Relaxed structures: I-42d CuGaSe2(101) on F-43m InP(110)

3 cells of CuGaSe2(101) on 4 of InP(110), with [13-1] along [1-1-1]; the film is strained by −0.8% and −4.9% in the plane and +2.5% along its normal. The learned potential PET-MAD placed the film on the substrate, for up to three pairs of terminations. DFT then relaxed up to 6 Å on each side of the interface, with the rest of the substrate held and the rest of the film rigid, and the same atoms of each slab alone.

The interface (30 Cu, 30 Ga, 44 In, 44 P and 60 Se atoms), relaxed in r2SCAN+rVV10:
208
Lattice="8.3241 5.886 0 -8.3241 5.886 0 0 0 60.48" pbc="T T F"
P -2.083 4.235 6.604
P 2.079 4.235 6.604
P -2.083 10.121 6.604
P 2.079 10.121 6.604
In -4.165 5.468 7.265
In -0.003 5.468 7.265
In 4.159 5.468 7.265
In -0.003 11.354 7.265
In -2.079 2.93 8.824
In 2.084 2.93 8.824
In -2.079 8.816 8.824
In 2.084 8.816 8.824
P 0.002 1.466 8.924
P -4.16 7.352 8.924
P 0.002 7.352 8.924
P 4.164 7.352 8.924
P -2.08 4.383 10.958
P 2.082 4.383 10.958
In -4.16 5.865 11.018
In 0.002 5.865 11.018
In 4.164 5.865 11.018
P -2.08 10.269 10.958
P 2.082 10.269 10.958
In 0.002 11.752 11.018
P 0 1.472 13.064
In -2.081 2.943 13.064
In 2.081 2.943 13.064
P -4.162 7.357 13.064
P 0 7.358 13.064
P 4.162 7.357 13.064
In -2.081 8.829 13.064
In 2.081 8.829 13.064
In 0 0 15.145
P -6.243 4.414 15.145
P -2.081 4.415 15.145
P 2.081 4.415 15.145
P 6.243 4.414 15.145
In -4.162 5.886 15.145
In 0 5.886 15.145
In 4.162 5.886 15.145
P 0 1.472 17.226
In -2.081 2.943 17.226
In 2.081 2.943 17.226
P -4.162 7.357 17.226
P 0 7.358 17.226
P 4.162 7.357 17.226
In -2.081 8.829 17.226
In 2.081 8.829 17.226
In 0 0 19.307
P -6.243 4.414 19.307
P -2.081 4.415 19.307
P 2.081 4.415 19.307
P 6.243 4.414 19.307
In -4.162 5.886 19.307
In 0 5.886 19.307
In 4.162 5.886 19.307
P 0 1.472 21.388
In -2.081 2.943 21.388
In 2.081 2.943 21.388
P -4.162 7.357 21.388
P 0 7.358 21.388
P 4.162 7.357 21.388
In -2.081 8.829 21.388
In 2.081 8.829 21.388
P -6.21 4.424 23.446
P -2.084 4.47 23.408
In 4.138 5.818 23.41
In 0.003 11.703 23.398
P 2.057 4.369 23.52
In 0.014 5.915 23.49
In -4.161 5.951 23.512
P -2.092 10.257 23.522
In -2.071 2.836 25.333
P 0.027 1.437 25.424
P 4.143 7.344 25.422
In 2.115 8.839 25.52
P -0.024 7.445 25.571
In 2.043 2.952 25.688
P -4.144 7.386 25.675
In -2.094 8.922 25.742
In -4.013 5.551 27.445
In -0.082 5.682 27.377
In 0.143 11.665 27.39
P -1.993 4.071 27.478
In 4.082 5.873 27.461
P 2.145 10.201 27.651
P 2.026 4.394 27.796
P 6.219 4.585 27.857
Cu -1.239 2.939 29.167
Se -2.049 6.915 29.436
Cu 2.018 8.888 29.362
Cu -2.934 9.119 29.432
Se 0.166 1.174 29.712
Se 3.202 6.948 29.751
Cu 1.79 4.946 30.026
Cu 7.043 5.056 30.04
Cu -3.486 5.444 30.502
Se 3.391 3.298 30.858
Se 0.333 9.303 30.959
Se -2.463 3.399 31.131
Ga 1.772 1.59 31.448
Ga -0.964 7.367 31.552
Ga 4.52 7.384 31.67
Se 0.535 5.54 32.039
Se -5.148 5.659 32.135
Se 6.016 5.596 32.191
Ga 1.775 9.714 32.834
Ga -0.928 3.839 32.895
Ga 4.597 3.791 32.876
Se 0.487 2.02 33.468
Se -2.308 7.847 33.5
Se 3.143 7.897 33.558
Cu -3.829 6.108 34.087
Cu 1.699 6.076 34.066
Cu 7.328 6.143 34.107
Se -2.35 4.343 34.752
Se 3.2 4.343 34.752
Se 0.425 10.229 34.752
Cu 1.749 2.57 35.387
Cu -1.026 8.456 35.387
Cu 4.524 8.456 35.387
Se -5.098 6.707 36.026
Se 0.451 6.707 36.026
Se 6.001 6.707 36.026
Ga -6.534 4.917 36.658
Ga -0.984 4.917 36.658
Ga 4.565 4.917 36.658
Se 0.466 3.137 37.309
Se -2.309 9.023 37.309
Se 3.24 9.023 37.309
Ga -0.985 1.36 37.964
Ga -3.759 7.246 37.964
Ga 1.79 7.246 37.964
Se -2.323 5.454 38.596
Se 3.226 5.454 38.596
Se 0.452 11.34 38.596
Cu -3.807 3.709 39.231
Cu 1.742 3.709 39.231
Cu -1.033 9.595 39.231
Se -2.35 1.938 39.869
Se -5.124 7.824 39.869
Se 0.425 7.824 39.869
Cu -6.575 6.051 40.503
Cu -1.026 6.051 40.503
Cu 4.524 6.051 40.503
Se -5.098 4.302 41.143
Se 0.451 4.302 41.143
Se 6.001 4.302 41.143
Ga -0.985 2.512 41.774
Ga -3.759 8.398 41.774
Ga 1.79 8.398 41.774
Se 0.466 0.732 42.425
Se -2.309 6.618 42.425
Se 3.24 6.618 42.425
Ga -3.759 4.841 43.081
Ga 1.79 4.841 43.081
Ga -0.985 10.727 43.081
Se -2.323 3.049 43.713
Se 3.226 3.049 43.713
Se 0.452 8.935 43.713
Cu 1.742 1.304 44.347
Cu -1.033 7.19 44.347
Cu 4.517 7.19 44.347
Se -5.124 5.419 44.985
Se 0.425 5.419 44.985
Se 5.974 5.419 44.985
Cu -1.026 3.646 45.62
Cu 4.524 3.646 45.62
Cu 1.749 9.532 45.62
Se 0.451 1.897 46.259
Se -2.324 7.783 46.259
Se 3.226 7.783 46.259
Ga -3.759 5.993 46.891
Ga 1.79 5.993 46.891
Ga 7.34 5.993 46.891
Se -2.309 4.213 47.541
Se 3.24 4.213 47.541
Se 0.466 10.099 47.541
Ga 1.79 2.436 48.197
Ga -0.985 8.322 48.197
Ga 4.565 8.322 48.197
Se -5.114 6.508 48.821
Se 0.436 6.508 48.821
Se 5.985 6.508 48.821
Cu -6.541 4.716 49.479
Cu -0.991 4.716 49.479
Cu 4.558 4.716 49.479
Se 0.425 2.91 50.107
Se -2.349 8.796 50.107
Se 3.2 8.796 50.107
Cu -1.151 1.224 50.804
Cu -3.926 7.109 50.804
Cu 1.623 7.11 50.804
Se -2.446 5.272 51.28
Se 3.103 5.272 51.28
Se 0.328 11.158 51.28
Ga -3.748 3.376 52.063
Ga 1.802 3.376 52.063
Ga -0.973 9.262 52.063
Ga -6.159 5.603 52.713
Ga -0.61 5.603 52.713
Ga 4.939 5.603 52.713
Se -2.226 1.735 52.865
Se -5 7.621 52.865
Se 0.549 7.621 52.865
Se -5.159 3.898 53.896
Se 0.391 3.898 53.896
Se -2.384 9.784 53.896

The strained slab of I-42d CuGaSe2(101) alone (30 Cu, 30 Ga and 60 Se atoms), relaxed in r2SCAN+rVV10:
120
Lattice="8.3241 5.886 0 -8.3241 5.886 0 0 0 38.4" pbc="T T F"
Se 0.854 0.905 6.894
Se -1.921 6.791 6.894
Se 3.629 6.79 6.894
Cu -0.839 2.183 7.564
Cu -3.614 8.069 7.564
Cu 1.935 8.068 7.564
Cu -3.432 5.578 8.2
Cu 2.117 5.578 8.2
Cu 7.667 5.578 8.2
Se -2.426 3.411 8.581
Se 3.123 3.411 8.581
Se 0.348 9.297 8.581
Ga 1.689 1.502 9.051
Ga -1.086 7.388 9.051
Ga 4.463 7.388 9.051
Se -5.109 5.669 9.822
Se 0.441 5.669 9.822
Se 5.99 5.669 9.822
Ga -0.962 3.82 10.467
Ga 4.587 3.82 10.467
Ga 1.812 9.706 10.467
Se 0.452 2.011 11.087
Se -2.322 7.897 11.087
Se 3.227 7.897 11.087
Cu -3.782 6.14 11.742
Cu 1.767 6.14 11.742
Cu 7.316 6.14 11.742
Se -2.352 4.342 12.363
Se 3.197 4.342 12.363
Se 0.423 10.228 12.363
Cu 1.747 2.569 12.998
Cu -1.028 8.455 12.998
Cu 4.522 8.455 12.998
Se -5.101 6.706 13.637
Se 0.449 6.706 13.637
Se 5.998 6.706 13.637
Ga -6.536 4.916 14.269
Ga -0.987 4.916 14.269
Ga 4.563 4.916 14.269
Se 0.463 3.136 14.919
Se -2.311 9.022 14.919
Se 3.238 9.022 14.919
Ga -0.987 1.359 15.575
Ga -3.762 7.245 15.575
Ga 1.788 7.245 15.575
Se -2.325 5.453 16.207
Se 3.224 5.453 16.207
Se 0.449 11.339 16.207
Cu -3.81 3.708 16.842
Cu 1.74 3.708 16.842
Cu -1.035 9.594 16.842
Se -2.352 1.937 17.48
Se -5.127 7.823 17.48
Se 0.423 7.823 17.48
Cu -6.577 6.05 18.114
Cu -1.028 6.05 18.114
Cu 4.522 6.05 18.114
Se -5.1 4.301 18.753
Se 0.449 4.301 18.753
Se 5.998 4.301 18.753
Ga -0.987 2.511 19.385
Ga -3.761 8.397 19.385
Ga 1.788 8.397 19.385
Se 0.463 0.731 20.036
Se -2.311 6.617 20.036
Se 3.238 6.617 20.036
Ga -3.762 4.84 20.692
Ga 1.788 4.84 20.692
Ga -0.987 10.726 20.692
Se -2.325 3.048 21.323
Se 3.224 3.048 21.323
Se 0.449 8.934 21.323
Cu 1.74 1.303 21.958
Cu -1.035 7.189 21.958
Cu 4.514 7.189 21.958
Se -5.127 5.418 22.596
Se 0.423 5.418 22.596
Se 5.972 5.418 22.596
Cu -1.028 3.645 23.231
Cu 4.522 3.645 23.231
Cu 1.747 9.531 23.231
Se 0.449 1.896 23.87
Se -2.326 7.782 23.87
Se 3.224 7.782 23.87
Ga -3.761 5.992 24.502
Ga 1.788 5.992 24.502
Ga 7.337 5.992 24.502
Se -2.311 4.212 25.152
Se 3.238 4.212 25.152
Se 0.463 10.098 25.152
Ga 1.788 2.435 25.808
Ga -0.987 8.321 25.808
Ga 4.562 8.321 25.808
Se -5.116 6.507 26.432
Se 0.433 6.507 26.432
Se 5.983 6.507 26.432
Cu -6.543 4.715 27.09
Cu -0.994 4.715 27.09
Cu 4.556 4.715 27.09
Se 0.423 2.909 27.718
Se -2.352 8.795 27.718
Se 3.198 8.795 27.718
Cu -1.154 1.223 28.414
Cu -3.928 7.109 28.414
Cu 1.621 7.109 28.414
Se -2.449 5.271 28.89
Se 3.101 5.271 28.89
Se 0.326 11.157 28.89
Ga -3.75 3.375 29.674
Ga 1.799 3.375 29.674
Ga -0.975 9.261 29.674
Ga -6.162 5.602 30.324
Ga -0.612 5.602 30.324
Ga 4.937 5.602 30.324
Se -2.228 1.734 30.475
Se -5.003 7.62 30.475
Se 0.547 7.62 30.475
Se -5.161 3.897 31.507
Se 0.388 3.897 31.507
Se -2.386 9.783 31.507

The interface (30 Cu, 30 Ga, 44 In, 44 P and 60 Se atoms), relaxed in r2SCAN+rVV10:
208
Lattice="8.3241 5.886 0 -8.3241 5.886 0 0 0 60.48" pbc="T T F"
P -2.083 4.235 6.596
P 2.079 4.235 6.596
P -2.083 10.121 6.596
P 2.079 10.121 6.596
In -4.165 5.468 7.257
In -0.003 5.468 7.257
In 4.159 5.468 7.257
In -0.003 11.354 7.257
In -2.079 2.93 8.816
In 2.084 2.93 8.816
In -2.079 8.816 8.816
In 2.084 8.816 8.816
P 0.002 1.466 8.916
P -4.16 7.352 8.916
P 0.002 7.352 8.916
P 4.164 7.352 8.916
P -2.08 4.383 10.95
P 2.082 4.383 10.95
In -4.16 5.865 11.01
In 0.002 5.865 11.01
In 4.164 5.865 11.01
P -2.08 10.269 10.95
P 2.082 10.269 10.95
In 0.002 11.752 11.01
P 0 1.472 13.056
In -2.081 2.943 13.056
In 2.081 2.943 13.056
P -4.162 7.357 13.056
P 0 7.358 13.056
P 4.162 7.357 13.056
In -2.081 8.829 13.056
In 2.081 8.829 13.056
In 0 0 15.137
P -6.243 4.414 15.137
P -2.081 4.415 15.137
P 2.081 4.415 15.137
P 6.243 4.414 15.137
In -4.162 5.886 15.137
In 0 5.886 15.137
In 4.162 5.886 15.137
P 0 1.472 17.218
In -2.081 2.943 17.218
In 2.081 2.943 17.218
P -4.162 7.357 17.218
P 0 7.358 17.218
P 4.162 7.357 17.218
In -2.081 8.829 17.218
In 2.081 8.829 17.218
In 0 0 19.299
P -6.243 4.414 19.299
P -2.081 4.415 19.299
P 2.081 4.415 19.299
P 6.243 4.414 19.299
In -4.162 5.886 19.299
In 0 5.886 19.299
In 4.162 5.886 19.299
P 0 1.472 21.381
In -2.081 2.943 21.381
In 2.081 2.943 21.381
P -4.162 7.357 21.381
P 0 7.358 21.381
P 4.162 7.357 21.381
In -2.081 8.829 21.381
In 2.081 8.829 21.381
P -2.096 4.469 23.421
In -4.202 5.88 23.447
In 4.181 5.863 23.432
In -0.021 11.747 23.413
P 2.104 4.405 23.496
In 0.023 5.893 23.509
P -2.075 10.247 23.483
P 2.048 10.274 23.473
P -0.002 1.662 25.318
In -2.143 2.992 25.475
P 4.108 7.432 25.451
In 2.196 2.904 25.583
P -4.111 7.279 25.555
In -2.045 8.815 25.633
In 1.969 8.814 25.58
P -0.005 7.22 25.726
In 8.076 6.001 27.232
In 4.257 5.79 27.336
P 1.808 10.453 27.525
P -2.178 4.339 27.644
In -4.283 5.792 27.654
P -2.023 10.262 27.679
P 2.295 4.226 27.794
In 0.125 5.624 27.801
Se -3.269 7.695 29.22
Se -0.093 1.817 29.309
Se 2.495 7.418 29.261
Ga 1.446 9.514 29.679
Ga -1.802 3.447 29.78
Ga 3.483 3.58 29.82
Se 5.104 5.284 30.515
Se -0.402 5.358 30.524
Se -5.679 5.395 30.731
Ga -1.823 7.212 31.105
Ga 1.049 1.154 31.297
Ga 3.733 7.032 31.265
Se -0.273 9.016 31.481
Se -3.122 3.007 31.746
Se 2.339 3.091 31.871
Cu 6.536 4.756 32.359
Cu 0.944 4.915 32.443
Cu -4.426 4.801 32.629
Se -0.44 0.707 33.108
Se -3.118 6.711 33.079
Se 2.315 6.718 33.151
Cu 0.803 8.551 33.573
Cu -1.811 2.564 33.683
Cu -4.576 8.484 33.705
Se -0.369 4.33 34.342
Se 5.217 4.347 34.33
Se -5.926 4.303 34.372
Ga -7.32 6.161 34.973
Ga -1.77 6.161 34.973
Ga 3.779 6.161 34.973
Se 2.455 2.056 35.624
Se -0.32 7.942 35.624
Se 5.229 7.942 35.624
Ga -4.545 3.832 36.28
Ga 1.004 3.832 36.28
Ga -1.77 9.718 36.28
Se -3.109 5.625 36.912
Se 2.441 5.625 36.912
Se -0.334 11.511 36.912
Cu -1.818 1.484 37.546
Cu -4.593 7.37 37.546
Cu 0.956 7.37 37.546
Se -0.361 3.254 38.184
Se -3.135 9.14 38.184
Se 2.414 9.14 38.184
Cu -1.811 5.028 38.819
Cu 3.738 5.028 38.819
Cu 0.964 10.914 38.819
Se -5.884 6.777 39.458
Se -0.335 6.777 39.458
Se 5.215 6.777 39.458
Ga 1.004 2.68 40.09
Ga -1.77 8.566 40.09
Ga 3.779 8.566 40.09
Se -3.095 4.461 40.74
Se 2.455 4.461 40.74
Se -0.32 10.347 40.74
Ga -4.545 6.237 41.396
Ga 1.004 6.237 41.396
Ga 6.554 6.237 41.396
Se -0.334 2.144 42.028
Se -3.109 8.03 42.028
Se 2.441 8.03 42.028
Cu -1.818 3.889 42.663
Cu 3.731 3.889 42.663
Cu 0.956 9.775 42.663
Se -5.91 5.659 43.3
Se -0.361 5.659 43.3
Se 5.189 5.659 43.3
Cu 0.964 1.547 43.935
Cu -1.811 7.433 43.935
Cu 3.738 7.433 43.935
Se -3.109 3.296 44.574
Se 2.44 3.296 44.574
Se -0.334 9.182 44.574
Ga -4.545 5.085 45.206
Ga 1.004 5.085 45.206
Ga 6.554 5.085 45.206
Se -0.32 0.98 45.857
Se -3.095 6.866 45.857
Se 2.455 6.866 45.857
Ga -1.77 2.756 46.513
Ga 3.779 2.756 46.513
Ga 1.004 8.642 46.513
Se -5.883 4.549 47.145
Se -0.334 4.549 47.145
Se 5.215 4.549 47.145
Cu -7.368 6.294 47.779
Cu -1.818 6.294 47.779
Cu 3.731 6.294 47.779
Se 2.414 2.178 48.417
Se -0.361 8.064 48.417
Se 5.189 8.064 48.417
Cu -4.564 3.979 49.036
Cu 0.985 3.979 49.036
Cu -1.79 9.865 49.036
Se -3.102 5.735 49.703
Se 2.447 5.735 49.703
Se 7.997 5.735 49.703
Ga -1.744 1.656 50.314
Ga -4.518 7.542 50.314
Ga 1.031 7.542 50.314
Se -0.341 3.502 50.952
Se -3.116 9.389 50.952
Se 2.434 9.389 50.952
Ga -1.849 5.228 51.736
Ga 3.701 5.228 51.736
Ga 0.926 11.114 51.736
Se -5.986 7.151 52.189
Se -0.437 7.151 52.189
Se 5.113 7.151 52.189
Cu -4.208 3.43 52.579
Cu 1.341 3.43 52.579
Cu -1.433 9.316 52.579
Cu -4.399 5.907 53.181
Cu 1.15 5.907 53.181
Cu 6.7 5.907 53.181
Se -2.699 4.646 53.887
Se 2.85 4.646 53.887
Se 0.076 10.533 53.887

The strained slab of I-42d CuGaSe2(101) alone (30 Cu, 30 Ga and 60 Se atoms), relaxed in r2SCAN+rVV10:
120
Lattice="8.3241 5.886 0 -8.3241 5.886 0 0 0 38.4" pbc="T T F"
Se -0.388 1.764 6.881
Se -3.163 7.65 6.881
Se 2.386 7.651 6.881
Se -5.793 5.465 7.945
Se -0.244 5.465 7.945
Se 5.306 5.465 7.945
Ga -1.409 3.452 8.071
Ga 4.14 3.452 8.071
Ga 1.365 9.338 8.071
Ga 1.002 1.227 8.722
Ga -1.773 7.113 8.722
Ga 3.777 7.113 8.721
Se -3.234 3.123 9.508
Se 2.316 3.123 9.508
Se -0.459 9.009 9.508
Cu -4.696 4.96 9.992
Cu 0.853 4.96 9.992
Cu 6.402 4.96 9.992
Se -0.364 0.765 10.677
Se -3.139 6.651 10.677
Se 2.411 6.651 10.677
Cu -1.786 2.565 11.303
Cu -4.561 8.451 11.303
Cu 0.989 8.451 11.303
Se -5.904 4.352 11.961
Se -0.354 4.352 11.961
Se 5.195 4.352 11.961
Ga -7.323 6.168 12.592
Ga -1.774 6.168 12.592
Ga 3.775 6.168 12.592
Se 2.451 2.062 13.243
Se -0.324 7.948 13.243
Se 5.226 7.948 13.243
Ga -4.549 3.839 13.899
Ga 1 3.839 13.899
Ga -1.774 9.725 13.899
Se -3.112 5.631 14.531
Se 2.437 5.631 14.531
Se -0.338 11.517 14.531
Cu -1.822 1.49 15.165
Cu -4.597 7.376 15.165
Cu 0.952 7.376 15.165
Se -0.364 3.261 15.803
Se -3.139 9.147 15.803
Se 2.41 9.147 15.803
Cu -1.815 5.034 16.438
Cu 3.734 5.034 16.438
Cu 0.96 10.92 16.438
Se -5.888 6.783 17.077
Se -0.338 6.783 17.077
Se 5.211 6.783 17.077
Ga 1.001 2.687 17.709
Ga -1.774 8.573 17.709
Ga 3.775 8.573 17.709
Se -3.099 4.467 18.359
Se 2.451 4.467 18.359
Se -0.324 10.353 18.359
Ga -4.549 6.244 19.015
Ga 1 6.244 19.015
Ga 6.55 6.244 19.015
Se -0.338 2.15 19.647
Se -3.112 8.036 19.647
Se 2.437 8.036 19.647
Cu -1.822 3.895 20.282
Cu 3.727 3.895 20.282
Cu 0.952 9.781 20.282
Se -5.914 5.666 20.919
Se -0.364 5.666 20.919
Se 5.185 5.666 20.919
Cu 0.96 1.553 21.554
Cu -1.815 7.439 21.554
Cu 3.734 7.439 21.554
Se -3.113 3.302 22.193
Se 2.436 3.302 22.193
Se -0.338 9.188 22.193
Ga -4.549 5.092 22.825
Ga 1.001 5.092 22.825
Ga 6.55 5.092 22.825
Se -0.324 0.986 23.476
Se -3.099 6.872 23.476
Se 2.451 6.872 23.476
Ga -1.774 2.763 24.132
Ga 3.775 2.763 24.132
Ga 1 8.649 24.132
Se -5.887 4.555 24.764
Se -0.338 4.555 24.764
Se 5.212 4.555 24.764
Cu -7.372 6.3 25.398
Cu -1.822 6.3 25.398
Cu 3.727 6.3 25.398
Se 2.41 2.185 26.036
Se -0.364 8.071 26.036
Se 5.185 8.071 26.036
Cu -4.568 3.986 26.655
Cu 0.981 3.986 26.655
Cu -1.793 9.871 26.655
Se -3.106 5.741 27.322
Se 2.443 5.741 27.322
Se 7.993 5.741 27.322
Ga -1.747 1.663 27.933
Ga -4.522 7.549 27.933
Ga 1.027 7.549 27.933
Se -0.345 3.509 28.571
Se -3.119 9.395 28.571
Se 2.43 9.395 28.571
Ga -7.402 5.235 29.355
Ga -1.852 5.235 29.355
Ga 3.697 5.235 29.355
Se -5.99 7.158 29.808
Se -0.44 7.158 29.808
Se 5.109 7.158 29.808
Cu -4.212 3.437 30.198
Cu 1.338 3.437 30.198
Cu -1.437 9.323 30.198
Cu -4.403 5.914 30.8
Cu 1.147 5.914 30.8
Cu 6.696 5.914 30.8
Se -2.703 4.653 31.506
Se 2.846 4.653 31.506
Se 0.072 10.539 31.506
